Relaxed structures: I41/amd MoB(001) on F-43m TaRuSb(100)

4 cells of MoB(001) on 2 of TaRuSb(100), with [100] along [001]; the film is strained by −1.4% and −1.4% in the plane and +1.4% along its normal. The learned potential PET-MAD placed the film on the substrate, for up to three pairs of terminations. DFT then relaxed up to 6 Å on each side of the interface, with the rest of the substrate held and the rest of the film rigid, and the same atoms of each slab alone.

The interface (24 B, 24 Mo, 16 Ru, 16 Sb and 16 Ta atoms), relaxed in r2SCAN+rVV10:
96
Lattice="4.342 4.342 0 -4.342 4.342 0 0 0 50.4" pbc="T T F"
Ru 0 6.51 7.084
Sb 0 0.266 8.098
Sb -0.002 4.067 8.097
Ta -2.034 6.514 8.426
Ta 2.028 6.514 8.427
Ru 2.17 4.343 9.85
Ru -2.171 4.342 9.851
Ta -0.001 0.015 11.34
Ta -0.001 4.331 11.339
Sb -2.167 6.513 11.397
Sb 2.165 6.512 11.396
Ru 0 2.171 12.892
Ru 0 6.513 12.892
Sb 0 0 14.427
Ta -2.171 2.171 14.427
Ta 2.171 2.171 14.427
Sb 0 4.342 14.427
Ru -2.171 4.342 15.962
Ru 2.171 4.342 15.962
Ta 0 0 17.497
Sb -2.171 2.171 17.497
Sb 2.171 2.171 17.497
Ta 0 4.342 17.497
Ru 0 2.171 19.032
Ru 0 6.513 19.032
Sb 0 0 20.568
Ta -2.171 2.171 20.568
Ta 2.171 2.171 20.568
Sb 0 4.342 20.568
Ru -2.171 4.342 22.103
Ru 2.171 4.342 22.103
Ta 0 0 23.638
Sb -2.171 2.171 23.638
Sb 2.171 2.171 23.638
Ta 0 4.342 23.638
Ru 0 2.171 25.173
Ru 0 6.513 25.173
Sb 0.005 4.343 26.715
Sb 4.334 4.341 26.715
Ta -2.165 6.517 26.703
Ta 2.163 6.508 26.703
Ru -2.173 4.341 28.186
Ru 2.17 4.341 28.25
Ta 0.004 4.433 29.842
Sb -1.978 6.466 29.764
Sb 1.973 6.558 29.765
Ta -0.008 8.591 29.84
Ru -0.003 2.169 30.713
B 3.277 3.288 32.11
B 1.057 5.395 32.109
B -1.076 3.296 32.196
B -3.273 5.386 32.198
Mo -1.093 5.457 32.581
Mo 1.086 7.567 32.581
Mo 1.121 3.296 32.73
Mo 3.214 5.387 32.73
Mo -1.091 3.265 34.501
Mo -3.258 5.417 34.502
Mo 1.07 5.437 34.493
Mo -1.078 7.588 34.493
B 1.084 3.259 35.213
B -1.093 5.426 35.209
B 3.25 5.423 35.213
B 1.085 7.598 35.209
B -0.004 2.17 36.239
B -2.175 4.341 36.244
B 2.167 4.341 36.24
B -0.004 6.512 36.244
Mo 2.164 2.172 36.964
Mo -0.003 4.34 36.963
Mo 4.337 4.342 36.963
Mo 2.17 6.51 36.964
Mo -0.004 2.17 38.761
Mo -2.175 4.341 38.761
Mo 2.167 4.341 38.761
Mo -0.004 6.512 38.761
B 2.166 2.169 39.476
B -0.005 4.34 39.476
B 4.337 4.34 39.476
B 2.166 6.511 39.476
B 1.08 3.256 40.541
B -1.091 5.427 40.541
B 3.251 5.427 40.541
B 1.08 7.598 40.541
Mo 1.081 1.085 41.196
Mo -1.09 3.256 41.196
Mo 3.252 3.256 41.196
Mo 1.081 5.427 41.196
Mo 1.08 3.261 43.114
Mo -1.091 5.432 43.114
Mo 3.251 5.432 43.114
Mo 1.08 7.603 43.114
B 1.08 1.09 43.449
B -1.091 3.261 43.449
B 3.251 3.261 43.449
B 1.08 5.432 43.449

The strained slab of I41/amd MoB(001) alone (24 B and 24 Mo atoms), relaxed in r2SCAN+rVV10:
48
Lattice="4.342 4.342 0 -4.342 4.342 0 0 0 25.6" pbc="T T F"
B 1.075 1.078 7.168
B -1.096 3.249 7.167
B 3.246 3.249 7.167
B 1.075 5.42 7.168
Mo 1.075 3.249 7.58
Mo -1.096 5.42 7.58
Mo 3.246 5.42 7.58
Mo 1.075 7.591 7.58
Mo 1.075 1.078 9.446
Mo -1.096 3.249 9.446
Mo 3.246 3.249 9.446
Mo 1.075 5.42 9.446
B 1.075 3.249 10.13
B -1.096 5.42 10.13
B 3.246 5.42 10.13
B 1.075 7.591 10.13
B -0.011 2.163 11.183
B -2.182 4.334 11.183
B 2.161 4.334 11.183
B -0.011 6.505 11.183
Mo 2.16 2.163 11.901
Mo -0.011 4.334 11.901
Mo 4.331 4.334 11.901
Mo 2.16 6.505 11.901
Mo -0.01 2.163 13.7
Mo -2.181 4.334 13.7
Mo 2.161 4.334 13.7
Mo -0.01 6.505 13.7
B 2.159 2.163 14.415
B -0.012 4.333 14.415
B 4.33 4.333 14.415
B 2.16 6.505 14.415
B 1.073 3.249 15.48
B -1.098 5.42 15.48
B 3.244 5.42 15.48
B 1.073 7.591 15.48
Mo 1.074 1.078 16.135
Mo -1.097 3.249 16.135
Mo 3.245 3.249 16.135
Mo 1.074 5.42 16.135
Mo 1.073 3.254 18.053
Mo -1.098 5.425 18.053
Mo 3.244 5.425 18.053
Mo 1.073 7.596 18.053
B 1.073 1.083 18.388
B -1.098 3.254 18.388
B 3.244 3.254 18.388
B 1.073 5.425 18.388
